Relaxed surfaces of Rb3MoO5 (I4/mcm)

Miller indices refer to the conventional cell with roughly a = 7.8 Å, c = 12.3 Å. A slab's termination, or an adsorbate's site, needn't be the most stable one. Unless it was free, the lattice is the bulk crystal's, which may come from another functional.

A (100) slab (8 Mo, 40 O and 24 Rb atoms, net moment 8 μB), relaxed in r2SCAN+U with the first 24 atoms held:
72
Lattice="14.5752 0 0 6.4852 13.0548 0 0 0 22.4866" pbc="T T F"
O 9.567 0.22 9.082
O 10.274 3.044 9.082
O 16.608 4.586 9.083
O 13.763 5.205 9.083
O 5.522 6.747 9.082
O 6.229 9.571 9.082
O 12.563 11.114 9.083
O 9.718 11.732 9.083
Rb 6.502 1.268 9.444
Rb 13.338 1.996 9.444
Rb 17.033 7.795 9.444
Rb 9.293 8.523 9.444
Rb 4.483 4.527 10.55
Rb 11.313 5.264 10.55
Rb 15.013 11.054 10.55
Rb 7.268 11.792 10.55
O 4.057 1.333 10.913
O 1.208 1.931 10.913
O 7.534 3.486 10.914
O 8.261 6.305 10.914
O 14.587 7.86 10.913
O 11.738 8.458 10.913
O 18.064 10.013 10.914
O 18.791 12.832 10.914
Rb 11.964 4.22 6.727
Rb 3.833 5.57 6.722
Rb 7.916 10.744 6.709
Rb 14.362 12.099 6.72
O 11.348 1.309 7.08
O 8.503 1.949 7.069
O 14.843 3.482 7.073
O 15.529 6.318 7.081
O 7.295 7.842 7.071
O 4.447 8.483 7.082
O 10.794 10.007 7.075
O 11.485 12.842 7.079
Mo 9.922 1.631 8.067
O 5.122 3.512 8.068
Mo 15.186 4.898 8.069
O 10.682 6.291 8.068
Mo 5.874 8.16 8.067
O 15.651 10.034 8.064
Mo 11.14 11.424 8.069
O 6.645 12.811 8.061
Rb 2.626 1.633 8.204
Rb 7.901 4.9 8.199
Rb 13.169 8.164 8.201
Rb 18.427 11.42 8.2
Rb 9.922 1.63 11.787
Rb 15.185 4.897 11.799
Rb 5.874 8.16 11.793
Rb 11.143 11.429 11.797
O 7.138 0.245 11.926
Mo 2.632 1.633 11.928
O 12.706 3.014 11.928
Mo 7.901 4.894 11.929
O 17.663 6.773 11.931
Mo 13.163 8.162 11.927
O 8.664 9.553 11.933
Mo 18.427 11.423 11.929
O 2.297 0.215 12.921
O 2.968 3.054 12.917
O 9.325 4.566 12.916
O 6.483 5.222 12.925
O 12.829 6.745 12.924
O 13.5 9.585 12.914
O 19.849 11.093 12.92
O 17.005 11.751 12.92
Rb 13.986 0.949 13.277
Rb 5.854 2.313 13.276
Rb 9.938 7.481 13.275
Rb 16.387 8.84 13.277

A (100) slab with H added as an adsorbate (1 H, 8 Mo, 40 O and 24 Rb atoms, net moment 7 μB), relaxed in r2SCAN+U with the first 24 atoms held:
73
Lattice="14.5752 0 0 6.4852 13.0548 0 0 0 22.4866" pbc="T T F"
Rb 11.964 4.22 6.727
Rb 3.833 5.57 6.722
Rb 7.916 10.744 6.709
Rb 14.362 12.099 6.72
O 11.348 1.309 7.08
O 8.503 1.949 7.069
O 14.843 3.482 7.073
O 15.529 6.318 7.081
O 7.295 7.842 7.071
O 4.447 8.483 7.082
O 10.794 10.007 7.075
O 11.485 12.842 7.079
Mo 9.922 1.631 8.067
O 5.122 3.512 8.068
Mo 15.186 4.898 8.069
O 10.682 6.291 8.068
Mo 5.874 8.16 8.067
O 15.651 10.034 8.064
Mo 11.14 11.424 8.069
O 6.645 12.811 8.061
Rb 2.626 1.633 8.204
Rb 7.901 4.9 8.199
Rb 13.169 8.164 8.201
Rb 18.427 11.42 8.2
O 9.547 0.22 9.078
O 10.292 3.048 9.072
O 16.619 4.604 9.079
O 13.752 5.189 9.076
O 5.504 6.745 9.077
O 6.249 9.572 9.078
O 12.573 11.128 9.075
O 9.708 11.718 9.078
Rb 6.45 1.351 9.357
Rb 13.397 1.914 9.357
Rb 16.999 7.853 9.444
Rb 9.338 8.438 9.358
Rb 4.439 4.593 10.554
Rb 11.368 5.169 10.609
Rb 14.951 11.159 10.608
Rb 7.334 11.7 10.617
O 4.076 1.49 10.886
O 1.171 1.811 10.909
O 7.387 3.53 10.892
O 8.409 6.27 10.912
O 14.598 8.011 10.901
O 11.688 8.32 10.895
O 17.915 10.072 10.904
O 18.959 12.805 10.888
Rb 9.916 1.645 11.813
Rb 15.17 4.917 11.805
Rb 5.862 8.168 11.802
Rb 11.133 11.438 11.817
O 7.107 0.313 11.923
Mo 2.633 1.668 11.905
O 12.73 2.977 11.927
Mo 7.878 4.9 11.908
Mo 13.141 8.173 11.903
O 8.702 9.509 11.936
Mo 18.437 11.445 11.902
O 17.675 6.781 12.062
H 3.446 6.199 12.747
O 2.437 0.242 12.926
O 2.853 3.13 12.872
O 9.241 4.43 12.924
O 6.478 5.363 12.879
O 12.942 6.732 12.902
O 13.334 9.624 12.887
O 19.814 10.974 12.898
O 17.061 11.929 12.892
Rb 16.371 8.871 13.199
Rb 14.004 0.932 13.253
Rb 5.835 2.338 13.258
Rb 9.952 7.444 13.254

A (100) slab with H added as an adsorbate (1 H, 8 Mo, 40 O and 24 Rb atoms, net moment 7 μB), relaxed in r2SCAN+U with the first 24 atoms held:
73
Lattice="14.5752 0 0 6.4852 13.0548 0 0 0 22.4866" pbc="T T F"
Rb 11.964 4.22 6.727
Rb 3.833 5.57 6.722
Rb 7.916 10.744 6.709
Rb 14.362 12.099 6.72
O 11.348 1.309 7.08
O 8.503 1.949 7.069
O 14.843 3.482 7.073
O 15.529 6.318 7.081
O 7.295 7.842 7.071
O 4.447 8.483 7.082
O 10.794 10.007 7.075
O 11.485 12.842 7.079
Mo 9.922 1.631 8.067
O 5.122 3.512 8.068
Mo 15.186 4.898 8.069
O 10.682 6.291 8.068
Mo 5.874 8.16 8.067
O 15.651 10.034 8.064
Mo 11.14 11.424 8.069
O 6.645 12.811 8.061
Rb 2.626 1.633 8.204
Rb 7.901 4.9 8.199
Rb 13.169 8.164 8.201
Rb 18.427 11.42 8.2
O 9.548 0.219 9.079
O 10.293 3.048 9.072
O 16.618 4.603 9.078
O 13.752 5.189 9.076
O 5.503 6.746 9.076
O 6.248 9.573 9.077
O 12.572 11.128 9.077
O 9.708 11.717 9.079
Rb 6.465 1.328 9.439
Rb 13.389 1.907 9.356
Rb 16.983 7.875 9.357
Rb 9.348 8.446 9.359
Rb 4.422 4.627 10.613
Rb 11.378 5.175 10.613
Rb 14.965 11.126 10.554
Rb 7.321 11.694 10.612
O 4.071 1.478 10.912
O 1.162 1.782 10.892
O 7.401 3.545 10.904
O 8.417 6.287 10.899
O 14.615 8.019 10.891
O 11.707 8.326 10.911
O 17.904 10.065 10.888
O 18.933 12.802 10.915
Rb 9.901 1.653 11.802
Rb 15.178 4.903 11.814
Rb 5.869 8.169 11.814
Rb 11.134 11.445 11.807
Mo 2.61 1.636 11.908
O 12.734 2.974 11.933
Mo 7.902 4.921 11.908
O 17.631 6.832 11.923
Mo 13.169 8.187 11.906
O 8.683 9.503 11.938
Mo 18.395 11.433 11.907
O 7.142 0.248 12.059
H 13.993 12.729 12.741
O 2.405 0.197 12.908
O 2.798 3.087 12.893
O 9.281 4.461 12.909
O 6.516 5.388 12.892
O 12.981 6.756 12.921
O 13.378 9.645 12.88
O 19.753 10.959 12.927
O 16.992 11.897 12.875
Rb 5.838 2.337 13.199
Rb 13.995 0.917 13.254
Rb 9.968 7.459 13.254
Rb 16.366 8.868 13.253

A (100) slab (8 Mo, 40 O and 24 Rb atoms, net moment 8 μB), relaxed in r2SCAN+U with the first 24 atoms held:
72
Lattice="14.5752 0 0 6.4852 13.0548 0 0 0 22.4866" pbc="T T F"
Rb 11.964 4.22 6.727
Rb 3.833 5.57 6.722
Rb 7.916 10.744 6.709
Rb 14.362 12.099 6.72
O 11.348 1.309 7.08
O 8.503 1.949 7.069
O 14.843 3.482 7.073
O 15.529 6.318 7.081
O 7.295 7.842 7.071
O 4.447 8.483 7.082
O 10.794 10.007 7.075
O 11.485 12.842 7.079
Mo 9.922 1.631 8.067
O 5.122 3.512 8.068
Mo 15.186 4.898 8.069
O 10.682 6.291 8.068
Mo 5.874 8.16 8.067
O 15.651 10.034 8.064
Mo 11.14 11.424 8.069
O 6.645 12.811 8.061
Rb 2.626 1.633 8.204
Rb 7.901 4.9 8.199
Rb 13.169 8.164 8.201
Rb 18.427 11.42 8.2
O 9.548 0.217 9.076
O 10.291 3.047 9.074
O 16.618 4.602 9.077
O 13.753 5.189 9.077
O 5.505 6.744 9.074
O 6.248 9.572 9.079
O 12.573 11.126 9.075
O 9.708 11.717 9.078
Rb 6.448 1.36 9.358
Rb 13.398 1.905 9.357
Rb 16.98 7.882 9.361
Rb 9.348 8.437 9.359
Rb 4.422 4.628 10.614
Rb 11.379 5.162 10.613
Rb 14.954 11.152 10.599
Rb 7.333 11.687 10.612
O 4.095 1.481 10.907
O 1.182 1.772 10.892
O 7.374 3.534 10.895
O 8.408 6.272 10.905
O 14.62 8.017 10.899
O 11.708 8.309 10.898
O 17.895 10.069 10.889
O 18.936 12.804 10.907
Rb 9.924 1.629 11.811
Rb 15.184 4.895 11.815
Rb 5.885 8.16 11.815
Rb 11.145 11.424 11.814
O 7.114 0.299 11.923
Mo 2.633 1.633 11.905
O 12.751 2.966 11.932
Mo 7.9 4.897 11.905
O 17.638 6.837 11.931
Mo 13.163 8.163 11.904
O 8.7 9.492 11.935
Mo 18.428 11.425 11.903
O 2.438 0.194 12.908
O 2.819 3.083 12.891
O 9.287 4.42 12.886
O 6.53 5.363 12.913
O 12.971 6.718 12.899
O 13.354 9.607 12.898
O 19.817 10.942 12.879
O 17.062 11.89 12.917
Rb 5.837 2.344 13.242
Rb 14.008 0.909 13.25
Rb 9.969 7.441 13.251
Rb 16.361 8.881 13.254
